Relaxed point defects in Ge4S9 (Pca21)

Each is one defect in a periodic cell, named by the atoms that it adds and removes. Nearby atoms may have rearranged, and its site needn't be the most stable one. Unless it was free, the lattice is the bulk crystal's, which may come from another functional.

One S vacancy (Ge32S71, charge -1, atomic moments summing to 0.6 μB), relaxed in r2SCAN+rVV10:
103
Lattice="0 13.3863 0 0 6.6931 -11.7051 -17.0895 0 0" pbc="T T T"
Ge -11.051 11.252 -11.694
Ge -7.854 12.194 -11.684
Ge -11.044 17.942 -11.694
Ge -7.86 18.885 -11.683
S -4.304 7.98 -10.871
S -4.23 14.617 -10.876
S -6.05 11.253 -10.76
S -12.906 12.049 -10.786
S -12.879 18.84 -10.824
S -14.583 8.742 -10.748
S -14.627 15.4 -10.696
S -6.057 18.015 -10.709
S -0.896 8.381 -10.277
S -9.452 11.736 -10.202
S -0.807 15.117 -10.195
S -9.465 18.481 -10.2
S -3.652 6.244 -8.099
S -12.168 7.155 -8.088
S -3.103 9.66 -8.076
S -11.647 10.398 -8.063
S -3.615 12.921 -8.123
S -12.209 13.844 -8.114
S -3.074 16.37 -8.089
S -11.663 17.108 -8.067
S -0.032 4.494 -7.756
S -15.297 5.459 -7.781
S -6.743 7.907 -7.789
S -8.57 8.867 -7.768
S -0.029 11.205 -7.76
S -15.291 12.164 -7.783
S -6.759 14.61 -7.842
S -8.583 15.576 -7.805
Ge -11.467 5.509 -6.761
Ge -2.916 7.872 -6.767
Ge -11.476 12.21 -6.789
Ge -2.903 14.568 -6.801
Ge -3.826 4.54 -6.673
Ge -3.822 11.244 -6.671
Ge -12.389 15.528 -6.666
Ge -12.373 8.836 -6.64
S -9.356 5.666 -6.08
S -0.807 7.707 -6.101
S -9.36 12.367 -6.133
S -0.811 14.404 -6.07
S -5.944 4.352 -6.031
S -14.482 9.019 -5.978
S -5.938 11.059 -6.017
S -14.486 15.717 -5.967
Ge -9.243 14.59 -5.885
Ge -6.064 15.503 -5.893
Ge -14.608 4.568 -5.831
Ge -0.7 5.484 -5.841
Ge -9.234 7.892 -5.844
Ge -6.048 8.823 -5.847
Ge -14.604 11.257 -5.837
Ge -0.693 12.179 -5.837
S -12.751 5.427 -4.959
S -4.189 7.991 -4.956
S -12.738 12.104 -4.971
S -4.21 14.654 -5.01
S -2.523 4.636 -4.871
S -11.041 8.748 -4.858
S -2.512 11.316 -4.876
S -11.049 15.434 -4.888
S -7.637 8.332 -4.354
S -7.645 15.011 -4.394
S -16.196 5.064 -4.341
S -16.19 11.743 -4.342
S -5.438 2.934 -2.264
S -5.074 6.206 -2.281
S -4.958 12.897 -2.252
S -13.477 13.835 -2.255
S -13.958 3.731 -2.213
S -13.46 7.132 -2.173
S -5.443 9.659 -2.198
S -13.94 10.395 -2.192
S -1.773 1.2 -2.005
S -17.032 2.153 -1.985
S -8.54 4.583 -1.922
S -10.376 5.525 -1.91
S -8.516 11.219 -1.903
S -10.346 12.171 -1.928
S -1.469 8.058 -1.836
Ge -5.63 1.169 -0.937
Ge -4.748 4.534 -0.861
Ge -14.234 5.5 -0.865
Ge -5.592 7.868 -0.894
Ge -14.168 12.183 -0.921
Ge -13.253 2.142 -0.828
Ge -4.716 11.231 -0.783
Ge -13.309 8.82 -0.703
S -2.612 4.384 -0.27
Ge -16.572 7.914 -0.298
S -7.723 1.032 -0.203
S -11.133 2.321 -0.179
S -16.309 5.6 -0.188
S -16.279 12.356 -0.235
Ge -2.472 2.151 -0.085
S -7.676 7.725 -0.104
S -11.151 9.026 -0.125
S -2.647 11.093 -0.062
Ge -16.384 1.199 -0.043
Ge -2.353 8.84 -0.012

One interstitial Ge atom (Ge33S72, charge +2), loosely relaxed in r2SCAN+rVV10:
105
Lattice="0 13.3863 0 0 6.6931 -11.7051 -17.0895 0 0" pbc="T T T"
Ge -16.389 7.845 -11.697
Ge -11.01 11.258 -11.693
Ge -7.836 12.186 -11.686
Ge -16.378 14.589 -11.697
S -4.371 7.975 -10.818
S -12.871 12.112 -10.818
S -4.327 14.714 -10.814
S -12.863 18.773 -10.821
S -14.601 8.741 -10.706
S -6.02 11.323 -10.712
S -14.564 15.442 -10.719
S -6.017 18.012 -10.746
S -0.931 8.216 -10.206
S -9.438 11.764 -10.192
S -0.887 15.043 -10.218
S -9.427 18.437 -10.225
S -3.534 6.219 -8.157
S -3.701 12.94 -8.153
S -12.21 7.135 -8.149
S -3.089 9.71 -8.138
S -11.749 10.424 -8.08
S -12.314 13.81 -8.07
S -2.969 16.39 -8.062
S -11.608 17.077 -8.121
S -0.042 4.712 -7.829
S -15.3 5.674 -7.776
S -6.764 7.912 -7.84
S -8.584 8.879 -7.802
S -15.256 11.941 -7.819
S -6.767 14.595 -7.823
S -8.585 15.571 -7.799
Ge -16.193 8.417 -7.733
S -0.012 11.013 -7.74
Ge -2.99 7.918 -6.861
Ge -11.426 5.487 -6.837
Ge -11.485 12.21 -6.763
Ge -2.93 14.546 -6.819
Ge -3.81 4.549 -6.687
Ge -12.317 8.797 -6.693
Ge -3.887 11.26 -6.711
Ge -12.383 15.554 -6.688
S -9.331 5.659 -6.157
S -0.783 14.284 -6.245
S -5.918 4.373 -6.056
S -9.383 12.37 -6.102
S -14.533 15.824 -6.144
S -0.824 7.789 -6.006
S -5.983 11.052 -6.048
Ge -9.22 7.878 -5.884
Ge -6.085 8.816 -5.893
S -14.483 8.954 -5.871
Ge -9.254 14.608 -5.872
Ge -6.061 15.512 -5.891
Ge -14.565 4.643 -5.839
Ge -0.682 5.477 -5.813
Ge -14.608 11.264 -5.77
Ge -0.741 12.107 -5.814
S -12.7 5.463 -5.007
S -4.2 7.97 -5.026
S -4.176 14.698 -4.999
S -2.515 4.722 -4.858
S -11.043 8.735 -4.892
S -2.567 11.27 -4.903
S -12.731 12.022 -4.918
S -11.089 15.442 -4.887
S -16.155 5.13 -4.351
S -7.639 8.306 -4.379
S -7.647 15.043 -4.388
S -16.23 11.705 -4.328
S -4.894 12.944 -2.261
S -5.428 2.983 -2.22
S -13.998 3.704 -2.191
S -4.864 6.249 -2.221
S -13.458 7.135 -2.241
S -5.428 9.659 -2.237
S -13.984 10.396 -2.207
S -13.476 13.841 -2.223
S -10.325 12.167 -1.956
S -1.789 1.182 -1.912
S -17.066 2.171 -1.878
S -8.494 4.502 -1.898
S -10.324 5.454 -1.936
S -1.775 7.888 -1.943
S -17.038 8.853 -1.925
S -8.499 11.206 -1.937
Ge -5.641 1.182 -0.933
Ge -14.17 5.507 -0.899
Ge -5.617 7.886 -0.907
Ge -14.157 12.183 -0.902
Ge -13.239 2.142 -0.788
Ge -4.703 4.547 -0.794
Ge -13.237 8.822 -0.799
Ge -4.702 11.244 -0.834
S -7.739 1.02 -0.238
S -16.274 5.667 -0.209
S -7.72 7.717 -0.219
S -11.121 9.007 -0.168
S -2.579 11.065 -0.203
S -16.267 12.32 -0.207
S -11.146 2.321 -0.098
S -2.579 4.346 -0.14
Ge -2.526 2.117 -0.002
Ge -2.471 8.833 -0.017
Ge -11.003 11.246 -0.019
Ge -7.831 12.179 -0.014

One interstitial Ge atom (Ge33S72, charge -2), loosely relaxed in r2SCAN+rVV10:
105
Lattice="0 13.3863 0 0 6.6931 -11.7051 -17.0895 0 0" pbc="T T T"
S -11.089 15.734 -11.691
Ge -11.004 17.97 -11.679
Ge -16.441 7.783 -11.6
Ge -16.28 14.662 -11.559
S -16.174 12.449 -11.521
Ge -10.783 11.224 -11.428
S -10.304 9.107 -11.064
S -4.257 14.874 -11.041
S -5.929 18.101 -10.963
S -4.548 8.157 -10.931
S -5.798 11.872 -10.854
S -12.766 18.946 -10.778
S -14.763 8.667 -10.564
Ge -8.023 9.418 -10.603
S -12.784 11.831 -10.645
S -14.498 15.557 -10.566
S -9.301 18.464 -10.311
S -1.123 8.105 -10.243
S -9.263 12.379 -10.167
S -0.869 15.256 -10.216
S -8.458 8.227 -8.702
S -3.476 6.19 -8.289
S -3.7 12.932 -8.271
S -3.046 9.674 -8.222
S -3.181 16.337 -8.229
S -6.614 7.625 -7.973
S -12.226 13.755 -7.99
S -6.942 14.558 -7.906
S -11.746 17.097 -7.89
S -0.03 4.528 -7.777
S -11.708 10.261 -7.755
S -0.068 11.127 -7.765
S -8.787 15.485 -7.804
S -12.24 7.066 -7.67
S -15.322 12.071 -7.711
S -15.265 5.435 -7.648
Ge -2.938 7.87 -6.923
Ge -3.943 11.207 -6.868
Ge -2.992 14.555 -6.923
Ge -3.895 4.554 -6.843
Ge -11.579 12.125 -6.598
Ge -12.47 15.459 -6.568
Ge -11.485 5.385 -6.403
S -6.084 10.987 -6.375
S -6.05 4.399 -6.308
Ge -12.419 8.765 -6.201
S -0.912 14.369 -6.18
S -0.887 7.696 -6.077
Ge -6.248 8.741 -6.052
Ge -6.168 15.559 -6.045
Ge -0.777 5.466 -5.875
Ge -9.433 7.936 -5.858
Ge -0.813 12.14 -5.897
S -9.456 12.327 -5.925
S -14.6 15.608 -5.936
S -14.607 8.991 -5.752
Ge -9.346 14.556 -5.814
Ge -14.71 4.456 -5.685
Ge -14.72 11.211 -5.712
S -9.507 5.548 -5.527
S -4.321 7.954 -5.214
S -4.32 14.7 -5.158
S -2.642 4.582 -5.011
S -2.701 11.327 -5.014
S -12.919 12.176 -4.832
S -11.14 15.361 -4.776
S -12.883 5.177 -4.682
S -7.668 15.116 -4.452
S -7.621 8.369 -4.386
S -11.215 8.642 -4.388
S -16.387 4.964 -4.291
S -16.387 11.768 -4.311
S -5.236 9.823 -2.496
S -4.672 6.35 -2.445
S -4.757 13.069 -2.445
S -5.498 3.157 -2.315
S -13.743 13.879 -2.179
S -13.861 10.395 -2.09
S -8.596 11.061 -2.084
S -1.851 1.161 -1.997
S -14.347 3.683 -2.016
S -13.404 7.068 -2.007
S -1.589 7.974 -1.966
S -10.387 12.089 -1.992
S -8.449 4.621 -1.861
S -16.807 8.843 -1.877
S -0.007 2.083 -1.837
S -10.385 5.325 -1.804
Ge -5.458 8.03 -1.202
Ge -5.604 1.271 -1.145
Ge -4.569 11.36 -1.03
Ge -4.595 4.7 -0.942
S -7.783 0.887 -0.784
Ge -14.165 12.226 -0.839
Ge -14.147 5.408 -0.713
Ge -13.193 8.824 -0.665
Ge -13.143 2.162 -0.605
S -7.597 7.99 -0.606
S -2.46 11.228 -0.36
S -2.509 4.334 -0.294
Ge -7.816 12.063 -0.227
Ge -2.559 2.086 -0.078
Ge -7.741 5.828 -0.077
Ge -2.352 8.996 -0.115
S -16.253 12.237 -0.06

One interstitial Ge atom (Ge33S72, charge -4), relaxed in r2SCAN+rVV10:
105
Lattice="0 13.3863 0 0 6.6931 -11.7051 -17.0895 0 0" pbc="T T T"
Ge -16.507 7.798 -11.694
S -16.266 12.384 -11.682
S -2.819 11.1 -11.643
Ge -16.338 14.608 -11.641
Ge -7.94 12.879 -11.395
Ge -10.855 11.282 -11.332
S -4.494 7.825 -11.218
S -6.103 18.07 -11.023
S -10.183 9.232 -10.874
S -4.255 14.829 -10.924
S -12.937 18.878 -10.829
S -14.8 8.598 -10.622
Ge -7.822 9.511 -10.64
S -12.954 11.659 -10.625
S -14.533 15.456 -10.622
S -9.455 18.66 -10.392
S -1.164 8.071 -10.336
S -0.865 15.283 -10.27
S -6.188 12.417 -10.223
S -9.735 12.768 -10.086
S -8.211 8.188 -8.76
S -3.542 12.824 -8.322
S -3.323 6.118 -8.21
S -3.019 9.574 -8.201
S -3.12 16.307 -8.187
S -6.399 7.604 -7.966
S -12.257 13.756 -8.006
S -11.673 17.092 -7.963
S -12.209 7.086 -7.762
S -11.63 10.283 -7.787
S -0.006 11.098 -7.798
S -15.277 12.077 -7.76
S -6.782 14.595 -7.785
S -8.63 15.523 -7.8
S -17.029 4.546 -7.726
S -15.186 5.479 -7.647
Ge -3.861 11.154 -6.876
Ge -2.959 14.476 -6.946
Ge -2.884 7.824 -6.84
Ge -3.769 4.501 -6.745
Ge -11.515 12.149 -6.632
Ge -12.414 15.485 -6.611
Ge -11.394 5.414 -6.517
Ge -12.374 8.768 -6.269
S -5.981 10.952 -6.293
S -0.851 14.335 -6.221
S -5.899 4.423 -6.124
S -0.823 7.699 -5.994
Ge -9.388 8.03 -5.972
Ge -6.154 8.699 -6.014
S -9.396 12.365 -5.989
S -14.537 15.658 -5.968
S -14.562 8.995 -5.857
Ge -0.748 12.121 -5.93
Ge -6.065 15.582 -5.88
Ge -0.677 5.472 -5.807
Ge -14.653 11.216 -5.768
Ge -9.256 14.6 -5.831
Ge -14.595 4.501 -5.699
S -9.396 5.619 -5.717
S -4.269 7.855 -5.126
S -4.183 14.658 -5.118
S -2.608 11.289 -5.029
S -2.493 4.534 -4.924
S -12.853 12.156 -4.861
S -12.741 5.21 -4.75
S -11.087 15.392 -4.828
S -7.632 8.359 -4.435
S -11.197 8.598 -4.45
S -16.307 11.752 -4.356
S -7.66 15.151 -4.38
S -16.23 5.01 -4.265
S -5.222 2.901 -2.705
S -5.056 12.755 -2.649
S -5.103 9.556 -2.42
S -13.983 10.321 -2.16
S -13.728 13.836 -2.241
S -1.881 1.405 -2.081
S -14.204 3.624 -2.071
S -5.136 6.076 -2.119
S -8.735 11.191 -2.129
S -10.537 12.197 -2.068
S -13.387 7.006 -2.013
S -1.686 7.984 -1.969
S -17.065 2.174 -1.908
S -16.884 8.812 -1.942
S -10.383 5.246 -1.729
Ge -5.551 1.191 -1.477
S -8.375 4.844 -1.522
Ge -4.703 11.26 -1.065
Ge -5.578 7.886 -1.015
S -7.755 1.01 -0.859
Ge -14.271 12.186 -0.937
Ge -14.18 5.34 -0.744
Ge -13.231 8.8 -0.717
Ge -13.106 2.07 -0.591
S -7.715 8.27 -0.46
Ge -5.19 4.354 -0.445
S -2.604 11.254 -0.306
S -16.38 12.244 -0.26
Ge -7.915 12.214 -0.29
Ge -2.621 2.239 -0.111
Ge -2.441 9.017 -0.11
S -11.122 9.108 -0.095
Ge -11.113 11.353 -0.052

One interstitial Ge atom (Ge33S72, charge +1, atomic moments summing to 0.7 μB), loosely relaxed in r2SCAN+rVV10:
105
Lattice="0 13.3863 0 0 6.6931 -11.7051 -17.0895 0 0" pbc="T T T"
Ge -10.998 11.249 -11.695
S -4.351 7.995 -10.868
S -4.326 14.694 -10.856
S -14.591 8.755 -10.761
S -6.011 11.329 -10.763
S -12.865 12.077 -10.804
S -6.018 18.032 -10.767
S -12.86 18.821 -10.833
S -14.573 15.442 -10.714
S -0.929 8.292 -10.277
S -9.404 11.753 -10.217
S -0.895 15.035 -10.241
S -9.424 18.465 -10.232
S -3.541 6.22 -8.172
S -3.732 12.918 -8.153
S -12.128 7.158 -8.106
S -3.066 9.704 -8.109
S -11.462 10.401 -8.124
S -3.059 16.382 -8.125
S -11.664 17.086 -8.104
S -12.308 13.8 -8.049
S -0.002 4.733 -7.824
S -6.705 7.864 -7.822
S -15.255 11.855 -7.787
S -6.817 14.605 -7.82
S -8.645 15.567 -7.787
S -15.268 5.707 -7.708
S -8.537 8.817 -7.748
S -0.061 11.038 -7.69
Ge -16.168 8.47 -7.506
Ge -2.971 7.893 -6.854
Ge -2.981 14.559 -6.853
Ge -11.43 5.506 -6.821
Ge -11.467 12.157 -6.802
Ge -3.827 4.543 -6.714
Ge -3.887 11.249 -6.687
Ge -12.397 15.547 -6.673
Ge -12.322 8.878 -6.613
S -0.842 14.354 -6.264
S -5.933 4.391 -6.066
S -9.328 5.589 -6.13
S -14.543 15.815 -6.102
S -5.978 11.004 -6.024
S -9.405 12.402 -6.007
S -0.869 7.749 -5.932
Ge -6.05 8.761 -5.873
Ge -6.099 15.533 -5.9
Ge -14.558 4.636 -5.789
Ge -0.677 5.446 -5.802
Ge -9.187 7.804 -5.83
Ge -0.736 12.186 -5.788
Ge -9.287 14.622 -5.837
Ge -14.697 11.166 -5.709
S -14.891 8.909 -5.601
S -12.685 5.43 -4.964
S -4.147 7.963 -5.008
S -12.729 11.835 -4.963
S -4.219 14.697 -5.026
S -2.513 4.64 -4.892
S -2.564 11.333 -4.881
S -11.118 15.461 -4.862
S -10.927 8.679 -4.814
S -7.551 8.178 -4.355
S -7.67 15.107 -4.375
S -16.173 5.112 -4.312
S -16.216 11.982 -4.287
S -5.435 2.993 -2.264
S -4.894 6.259 -2.272
S -5.433 9.682 -2.259
S -4.896 12.949 -2.284
S -13.455 13.833 -2.273
S -13.968 3.717 -2.222
S -13.421 7.138 -2.221
S -13.988 10.39 -2.198
S -1.788 1.193 -2.003
S -17.053 2.164 -1.963
S -1.767 7.899 -1.974
S -10.335 12.152 -1.97
S -8.499 4.522 -1.945
S -10.335 5.467 -1.941
S -17.026 8.858 -1.944
S -8.505 11.197 -1.95
Ge -5.64 1.199 -0.966
Ge -14.143 5.499 -0.899
Ge -5.622 7.897 -0.946
Ge -14.148 12.2 -0.921
Ge -13.231 2.133 -0.831
Ge -4.701 4.559 -0.847
Ge -13.231 8.83 -0.782
Ge -4.698 11.253 -0.849
S -7.738 1.027 -0.279
S -2.577 4.354 -0.219
S -16.251 5.667 -0.214
S -7.718 7.724 -0.247
S -2.578 11.066 -0.21
S -16.259 12.354 -0.237
Ge -2.505 2.122 -0.078
S -11.132 2.316 -0.147
S -11.126 9.025 -0.122
Ge -16.388 1.189 -0.044
Ge -7.832 5.498 -0.024
Ge -16.375 7.895 -0.008
Ge -2.469 8.83 -0.045
Ge -11.008 11.264 -0.013
Ge -7.839 12.187 -0.035

One interstitial Ge atom (Ge33S72, charge -1, atomic moments summing to 0.7 μB), loosely relaxed in r2SCAN+rVV10:
105
Lattice="0 13.3863 0 0 6.6931 -11.7051 -17.0895 0 0" pbc="T T T"
Ge -16.413 7.821 -11.656
S -11.112 15.769 -11.684
Ge -11.011 18.008 -11.684
S -16.196 12.443 -11.615
Ge -16.304 14.658 -11.577
Ge -10.911 11.104 -11.453
S -10.421 9.017 -10.996
S -4.285 14.812 -10.983
S -4.482 8.099 -10.896
S -5.949 18.038 -10.881
S -5.832 11.713 -10.811
S -12.792 18.994 -10.845
S -12.844 11.887 -10.705
S -14.717 8.712 -10.641
S -14.519 15.55 -10.588
Ge -8.255 9.563 -10.349
S -9.346 18.514 -10.267
S -1.05 8.136 -10.244
S -0.885 15.195 -10.202
S -9.251 12.116 -10.147
S -3.645 6.231 -8.231
S -3.043 9.678 -8.201
S -3.681 12.947 -8.237
S -3.126 16.368 -8.179
S -8.569 8.665 -8.104
S -12.222 13.799 -8.027
S -11.792 17.111 -7.971
S -6.755 7.709 -7.873
S -11.692 10.345 -7.884
S -6.896 14.542 -7.886
S -0.057 4.473 -7.775
S -12.153 7.108 -7.848
S -0.05 11.14 -7.779
S -15.312 12.099 -7.752
S -8.722 15.503 -7.813
S -15.307 5.404 -7.692
Ge -2.929 7.874 -6.903
Ge -2.963 14.567 -6.888
Ge -3.904 4.551 -6.791
Ge -3.891 11.225 -6.831
Ge -11.546 12.172 -6.655
Ge -12.465 15.489 -6.596
Ge -11.534 5.413 -6.536
Ge -12.394 8.8 -6.405
S -6.036 11.018 -6.312
S -6.047 4.364 -6.239
S -0.874 14.382 -6.168
S -0.852 7.683 -6.148
Ge -6.139 8.787 -5.996
S -9.429 12.347 -5.984
Ge -6.145 15.521 -6
Ge -0.784 5.456 -5.883
Ge -0.771 12.154 -5.898
S -14.572 15.623 -5.897
Ge -9.346 7.786 -5.813
S -14.536 9.005 -5.831
Ge -14.679 11.238 -5.767
Ge -9.325 14.576 -5.841
Ge -14.714 4.473 -5.723
S -9.494 5.485 -5.7
S -4.245 8.003 -5.13
S -4.287 14.69 -5.114
S -2.647 4.624 -4.965
S -2.641 11.331 -4.99
S -12.867 12.175 -4.883
S -12.886 5.302 -4.784
S -11.111 15.421 -4.822
S -11.101 8.707 -4.623
S -7.637 8.379 -4.419
S -7.669 15.068 -4.432
S -16.373 4.981 -4.313
S -16.325 11.75 -4.337
S -4.724 6.294 -2.402
S -5.322 9.762 -2.42
S -4.803 13.014 -2.388
S -5.475 3.089 -2.291
S -13.714 13.923 -2.273
S -14.33 3.734 -2.133
S -13.396 7.132 -2.059
S -13.872 10.413 -2.136
S -1.848 1.159 -1.991
S -1.619 7.921 -1.954
S -8.554 11.087 -2.019
S -10.351 12.095 -1.994
S -0.019 2.12 -1.874
S -16.866 8.853 -1.877
S -8.441 4.433 -1.783
S -10.366 5.162 -1.805
Ge -5.603 1.228 -1.074
Ge -5.488 7.96 -1.134
Ge -4.619 11.304 -0.969
Ge -4.595 4.631 -0.918
Ge -14.158 12.276 -0.926
Ge -14.17 5.45 -0.813
Ge -13.155 2.226 -0.711
Ge -13.211 8.866 -0.68
S -7.763 0.91 -0.613
S -7.648 7.878 -0.574
S -2.51 4.326 -0.253
S -2.503 11.158 -0.335
S -16.255 12.285 -0.183
Ge -2.525 2.073 -0.058
Ge -7.731 5.723 -0.064
Ge -2.379 8.929 -0.094
Ge -7.81 12.081 -0.144

One interstitial Ge atom (Ge33S72, charge -3, atomic moments summing to 0.6 μB), relaxed in r2SCAN+rVV10:
105
Lattice="0 13.3863 0 0 6.6931 -11.7051 -17.0895 0 0" pbc="T T T"
S -16.247 12.401 -11.687
Ge -16.491 7.814 -11.649
Ge -7.908 12.859 -11.554
Ge -16.29 14.619 -11.598
Ge -10.823 11.381 -11.424
S -4.549 7.954 -11.056
S -10.151 9.32 -11.037
S -4.186 14.707 -10.958
S -6.04 18.032 -11.007
Ge -7.788 9.501 -10.839
S -12.895 18.887 -10.799
S -12.902 11.743 -10.664
S -14.789 8.618 -10.582
S -14.483 15.446 -10.589
S -6.14 12.177 -10.435
S -9.395 18.566 -10.373
S -1.151 8.1 -10.272
S -9.629 12.817 -10.166
S -0.829 15.233 -10.205
S -8.272 8.581 -8.775
S -3.397 6.131 -8.249
S -3.083 9.599 -8.182
S -3.599 12.857 -8.223
S -3.152 16.284 -8.182
S -6.562 7.716 -7.971
S -12.258 13.736 -8.015
S -6.864 14.578 -7.865
S -11.698 17.067 -7.942
S -17.081 4.547 -7.755
S -12.191 7.041 -7.754
S -11.651 10.266 -7.82
S -0.042 11.13 -7.768
S -8.704 15.523 -7.824
S -15.231 5.466 -7.656
S -15.3 12.084 -7.737
Ge -2.933 7.817 -6.863
Ge -2.972 14.505 -6.871
Ge -3.821 4.511 -6.788
Ge -3.882 11.158 -6.803
Ge -11.527 12.12 -6.645
Ge -12.45 15.453 -6.607
Ge -11.427 5.369 -6.474
Ge -12.367 8.747 -6.295
S -5.968 4.407 -6.216
S -5.995 10.977 -6.204
S -0.892 14.343 -6.103
S -0.873 7.695 -6.02
Ge -9.363 7.916 -5.966
Ge -6.199 8.724 -5.997
S -9.404 12.35 -6.003
S -14.58 15.626 -5.985
Ge -6.135 15.568 -5.976
S -14.558 8.973 -5.86
Ge -0.758 12.115 -5.876
Ge -9.308 14.581 -5.854
Ge -0.724 5.468 -5.835
Ge -14.658 11.192 -5.761
Ge -14.651 4.471 -5.712
S -9.446 5.526 -5.615
S -4.328 7.804 -5.158
S -4.288 14.679 -5.104
S -2.558 4.542 -4.959
S -2.605 11.247 -4.973
S -12.854 12.129 -4.868
S -11.124 15.348 -4.819
S -12.809 5.178 -4.736
S -11.155 8.609 -4.494
S -7.65 8.363 -4.402
S -7.684 15.136 -4.432
S -16.296 4.987 -4.284
S -16.298 11.736 -4.328
S -5.367 2.959 -2.494
S -4.824 12.854 -2.54
S -5.006 9.622 -2.446
S -5.046 6.141 -2.25
S -13.657 13.851 -2.209
S -14.255 3.611 -2.051
S -13.951 10.347 -2.124
S -8.755 11.048 -2.138
S -1.884 1.316 -2.017
S -13.399 7.036 -2.043
S -1.619 8.032 -1.95
S -10.496 12.156 -2.048
S -16.825 8.871 -1.879
S -0.018 2.191 -1.849
S -10.416 5.421 -1.816
S -8.422 4.929 -1.704
Ge -5.581 1.156 -1.316
Ge -5.479 7.94 -1.072
Ge -4.608 11.266 -1.015
S -7.78 0.837 -0.894
Ge -14.228 12.215 -0.909
Ge -14.174 5.363 -0.772
Ge -13.207 8.8 -0.705
Ge -13.101 2.109 -0.56
Ge -4.964 4.491 -0.634
S -7.592 8.281 -0.453
Ge -7.896 12.047 -0.305
S -2.557 11.219 -0.153
S -16.347 12.273 -0.241
Ge -2.614 2.173 -0.063
Ge -2.369 8.981 -0.056
S -11.1 9.089 -0.07
S -2.725 4.384 -0.03
Ge -11.091 11.329 -0.024

One interstitial S atom (Ge32S73, charge +2), loosely relaxed in r2SCAN+rVV10:
105
Lattice="0 13.3863 0 0 6.6931 -11.7051 -17.0895 0 0" pbc="T T T"
Ge -7.822 12.198 -11.682
Ge -2.462 15.494 -11.666
Ge -10.993 17.944 -11.68
Ge -7.83 18.844 -11.684
Ge -16.37 14.582 -11.626
S -4.303 7.955 -10.809
S -12.836 12.094 -10.814
S -4.327 14.668 -10.799
S -12.835 18.832 -10.784
S -14.438 8.818 -10.721
S -6.01 11.317 -10.699
S -6.014 17.952 -10.745
S -14.56 15.439 -10.65
S -0.715 8.674 -10.175
S -9.422 11.755 -10.202
S -0.902 14.981 -10.153
S -9.412 18.42 -10.179
S -0.842 6.888 -9.098
S -4.07 6.134 -8.24
S -3.388 9.696 -8.223
S -12.224 7.133 -8.064
S -3.618 12.944 -8.079
S -11.668 10.39 -8.024
S -12.206 13.826 -8.018
S -3.074 16.374 -8.039
S -11.641 17.077 -8.002
S -15.173 5.28 -7.904
S -16.943 17.592 -7.895
S -6.848 8.006 -7.772
S -17.071 11.272 -7.779
S -15.23 12.198 -7.762
S -8.67 8.969 -7.696
S -6.745 14.586 -7.735
S -8.565 15.558 -7.672
S -0.918 7.544 -7.11
Ge -3.289 7.827 -7.064
Ge -3.981 4.515 -6.703
Ge -11.433 5.515 -6.75
Ge -3.855 11.257 -6.653
Ge -11.46 12.175 -6.714
Ge -2.905 14.566 -6.734
Ge -12.4 8.821 -6.613
Ge -12.349 15.511 -6.569
Ge -0.673 5.252 -6.095
S -9.326 5.698 -6.098
S -9.349 12.319 -6.058
S -14.516 9.026 -5.958
S -0.809 14.417 -6.029
S -5.995 4.292 -5.851
Ge -14.529 4.566 -5.852
S -5.932 11.104 -5.896
S -14.461 15.726 -5.853
Ge -9.276 7.919 -5.795
Ge -6.126 8.874 -5.823
Ge -14.583 11.265 -5.809
Ge -0.666 12.188 -5.845
Ge -9.232 14.535 -5.774
Ge -6.069 15.429 -5.764
S -4.19 7.957 -5.07
S -2.532 4.866 -4.997
S -12.725 5.445 -4.94
S -2.445 11.191 -4.942
S -12.726 12.064 -4.898
S -4.149 14.679 -4.917
S -11.101 8.722 -4.806
S -11.028 15.415 -4.786
S -16.214 5.337 -4.55
S -7.662 8.347 -4.306
S -16.182 11.78 -4.333
S -7.625 14.895 -4.268
S -5.404 2.952 -2.198
S -14.055 3.749 -2.225
S -4.873 6.233 -2.233
S -13.471 7.174 -2.208
S -5.375 9.635 -2.238
S -4.834 12.916 -2.234
S -13.517 13.863 -2.233
S -14.046 10.42 -2.142
S -17.064 2.282 -1.852
S -8.472 4.561 -1.922
S -10.275 5.565 -1.948
S -1.753 7.883 -1.889
S -8.503 11.211 -1.913
S -10.323 12.18 -1.914
S -1.692 1.13 -1.835
S -17.026 8.867 -1.845
Ge -5.616 1.144 -0.926
Ge -13.167 2.205 -0.872
Ge -14.155 5.525 -0.882
Ge -5.603 7.876 -0.902
Ge -14.123 12.217 -0.859
Ge -4.726 4.551 -0.793
Ge -13.258 8.848 -0.75
Ge -4.677 11.205 -0.813
S -11.047 2.369 -0.3
S -7.684 0.998 -0.168
S -2.561 4.376 -0.206
S -16.249 5.665 -0.161
S -7.698 7.729 -0.196
S -16.266 12.455 -0.174
Ge -16.176 1.276 -0.057
S -11.14 9.021 -0.128
S -2.565 11.037 -0.143
Ge -2.546 2.168 -0.046
Ge -10.975 4.61 -0.034
